Relaxed structures: Fm-3m NaBr(100) on I4/mmm Sr4As2O(001)

5 cells of NaBr(100) on 4 of Sr4As2O(001), with [031] along [010]; the film is strained by +3.9% and +3.9% in the plane and −1.4% along its normal. The learned potential PET-MAD placed the film on the substrate, for up to three pairs of terminations. DFT then relaxed up to 6 Å on each side of the interface, with the rest of the substrate held and the rest of the film rigid, and the same atoms of each slab alone.

The interface (24 As, 35 Br, 35 Na, 12 O and 48 Sr atoms), relaxed in r2SCAN+rVV10:
154
Lattice="9.6777 0 0 0 9.6777 0 0 0 56" pbc="T T F"
Sr 0.001 0.007 6.926
Sr 4.84 0.007 6.926
Sr 0.001 4.846 6.926
Sr 4.84 4.846 6.926
As 2.416 2.415 7.46
As 7.254 2.415 7.46
As 2.416 7.254 7.46
As 7.254 7.254 7.46
O 0 4.838 9.53
O 4.838 4.838 9.53
O 0 9.676 9.53
O 4.838 9.676 9.53
Sr 2.418 0 9.656
Sr 7.257 0 9.656
Sr 4.836 2.42 9.659
Sr 9.675 2.42 9.659
Sr 2.418 4.838 9.656
Sr 7.257 4.838 9.656
Sr 4.836 7.259 9.659
Sr 9.675 7.259 9.659
As 2.419 2.419 11.915
As 7.258 2.419 11.915
As 2.419 7.258 11.915
As 7.258 7.258 11.915
Sr 0 0 12.525
Sr 4.839 0 12.525
Sr 0 4.839 12.525
Sr 4.839 4.839 12.525
Sr 2.419 2.419 15.027
Sr 7.258 2.419 15.027
Sr 2.419 7.258 15.027
Sr 7.258 7.258 15.027
As 0 0 15.637
As 4.839 0 15.637
As 0 4.839 15.637
As 4.839 4.839 15.637
Sr 2.419 0 17.852
Sr 7.258 0 17.852
Sr 0 2.419 17.852
O 2.419 2.419 17.852
Sr 4.839 2.419 17.852
O 7.258 2.419 17.852
Sr 2.419 4.839 17.852
Sr 7.258 4.839 17.852
Sr 0 7.258 17.852
O 2.419 7.258 17.852
Sr 4.839 7.258 17.852
O 7.258 7.258 17.852
As 0 0 20.066
As 4.839 0 20.066
As 0 4.839 20.066
As 4.839 4.839 20.066
Sr 2.419 2.419 20.676
Sr 7.258 2.419 20.676
Sr 2.419 7.258 20.676
Sr 7.258 7.258 20.676
Sr 0 0 23.178
Sr 4.839 0 23.178
Sr 0 4.839 23.178
Sr 4.839 4.839 23.178
As 2.419 2.419 23.788
As 7.258 2.419 23.788
As 2.419 7.258 23.788
As 7.258 7.258 23.788
Sr 0.005 2.438 25.99
Sr 4.854 2.393 25.993
Sr 2.419 4.827 25.983
O 4.847 4.825 25.963
Sr 7.271 4.864 25.98
Sr 4.818 7.258 25.971
O 4.837 9.664 25.975
Sr 7.241 9.662 26.03
O 0.005 4.847 26.125
Sr 0.009 7.273 26.137
Sr 2.427 9.669 26.11
O 9.665 0.032 26.268
As 2.514 2.425 28.213
As 7.254 2.501 28.206
As 2.463 7.152 28.229
As 7.164 7.243 28.217
Sr 4.859 4.809 28.592
Sr 9.552 0.264 28.804
Sr 0.022 4.796 28.818
Sr 4.884 9.552 28.927
Na 3.132 2.308 31.212
Na 2.545 6.441 31.19
Na 6.697 7.036 31.243
Na 7.31 2.927 31.274
Br 7.047 0.123 31.518
Br 0.393 2.337 31.541
Br 4.911 4.672 31.637
Br 9.387 6.286 31.641
Br 3.171 9.116 31.661
Na 0.236 9.138 32.086
Br 7.79 3.55 34.447
Br 6.038 7.415 34.45
Na 6.846 0.649 34.505
Br 3.969 1.808 34.471
Na 1.025 2.703 34.506
Br 2.167 5.62 34.459
Na 4.974 4.607 34.604
Na 8.913 6.369 34.578
Na 3.203 8.54 34.568
Br 0.157 9.387 34.715
Br 6.927 0.713 37.449
Na 4.024 1.681 37.449
Br 1.12 2.649 37.449
Na 7.895 3.616 37.449
Br 4.992 4.584 37.449
Na 2.088 5.552 37.449
Br 8.863 6.52 37.449
Na 5.959 7.487 37.449
Br 3.056 8.455 37.449
Na 0.153 9.423 37.449
Na 6.927 0.713 40.354
Br 4.024 1.681 40.354
Na 1.12 2.649 40.354
Br 7.895 3.616 40.354
Na 4.992 4.584 40.354
Br 2.088 5.552 40.354
Na 8.863 6.52 40.354
Br 5.959 7.487 40.354
Na 3.056 8.455 40.354
Br 0.153 9.423 40.354
Br 6.927 0.713 43.258
Na 4.024 1.681 43.258
Br 1.12 2.649 43.258
Na 7.895 3.616 43.258
Br 4.992 4.584 43.258
Na 2.088 5.552 43.258
Br 8.863 6.52 43.258
Na 5.959 7.487 43.258
Br 3.056 8.455 43.258
Na 0.153 9.423 43.258
Na 6.941 0.717 46.189
Br 4.022 1.676 46.153
Na 1.135 2.652 46.189
Br 7.893 3.611 46.153
Na 5.006 4.588 46.189
Br 2.087 5.547 46.153
Na 8.877 6.524 46.189
Br 5.958 7.483 46.153
Na 3.07 8.459 46.189
Br 0.151 9.418 46.153
Na 4.03 1.678 49.013
Na 7.901 3.613 49.013
Na 2.095 5.549 49.013
Na 5.966 7.484 49.013
Na 0.159 9.42 49.013
Br 6.93 0.706 49.131
Br 1.124 2.642 49.131
Br 4.995 4.577 49.131
Br 8.866 6.513 49.131
Br 3.059 8.448 49.131

The strained slab of Fm-3m NaBr(100) alone (35 Br and 35 Na atoms), relaxed in r2SCAN+rVV10:
70
Lattice="9.6777 0 0 0 9.6777 0 0 0 30.72" pbc="T T F"
Br 6.929 0.718 6.582
Br 1.128 2.648 6.582
Br 4.993 4.587 6.582
Br 8.859 6.52 6.583
Br 3.057 8.451 6.582
Na 4.03 1.691 6.7
Na 7.905 3.622 6.701
Na 2.103 5.553 6.701
Na 5.962 7.49 6.7
Na 0.159 9.415 6.692
Na 6.93 0.72 9.52
Na 1.124 2.651 9.52
Na 4.994 4.59 9.516
Na 8.863 6.528 9.521
Na 3.054 8.459 9.52
Br 4.019 1.685 9.558
Br 7.891 3.62 9.558
Br 2.084 5.558 9.558
Br 5.957 7.493 9.558
Br 0.148 9.43 9.557
Br 6.921 0.722 12.457
Na 4.018 1.69 12.457
Br 1.115 2.658 12.457
Na 7.889 3.626 12.457
Br 4.986 4.593 12.457
Na 2.082 5.561 12.457
Br 8.857 6.529 12.457
Na 5.953 7.497 12.457
Br 3.05 8.464 12.457
Na 0.147 9.432 12.457
Na 6.921 0.722 15.361
Br 4.018 1.69 15.361
Na 1.115 2.658 15.361
Br 7.889 3.626 15.361
Na 4.986 4.593 15.361
Br 2.082 5.561 15.361
Na 8.857 6.529 15.361
Br 5.953 7.497 15.361
Na 3.05 8.464 15.361
Br 0.147 9.432 15.361
Br 6.921 0.722 18.265
Na 4.018 1.69 18.265
Br 1.115 2.658 18.265
Na 7.889 3.626 18.265
Br 4.986 4.593 18.265
Na 2.082 5.561 18.265
Br 8.857 6.529 18.265
Na 5.953 7.497 18.265
Br 3.05 8.464 18.265
Na 0.147 9.432 18.265
Na 6.935 0.726 21.196
Br 4.016 1.685 21.16
Na 1.129 2.662 21.196
Br 7.888 3.621 21.16
Na 5 4.597 21.196
Br 2.081 5.556 21.16
Na 8.871 6.533 21.196
Br 5.952 7.492 21.16
Na 3.064 8.468 21.196
Br 0.145 9.427 21.16
Na 4.024 1.687 24.021
Na 7.895 3.623 24.021
Na 2.089 5.558 24.021
Na 5.96 7.494 24.021
Na 0.153 9.429 24.021
Br 6.925 0.716 24.138
Br 1.118 2.651 24.138
Br 4.989 4.587 24.138
Br 8.86 6.522 24.138
Br 3.053 8.458 24.138
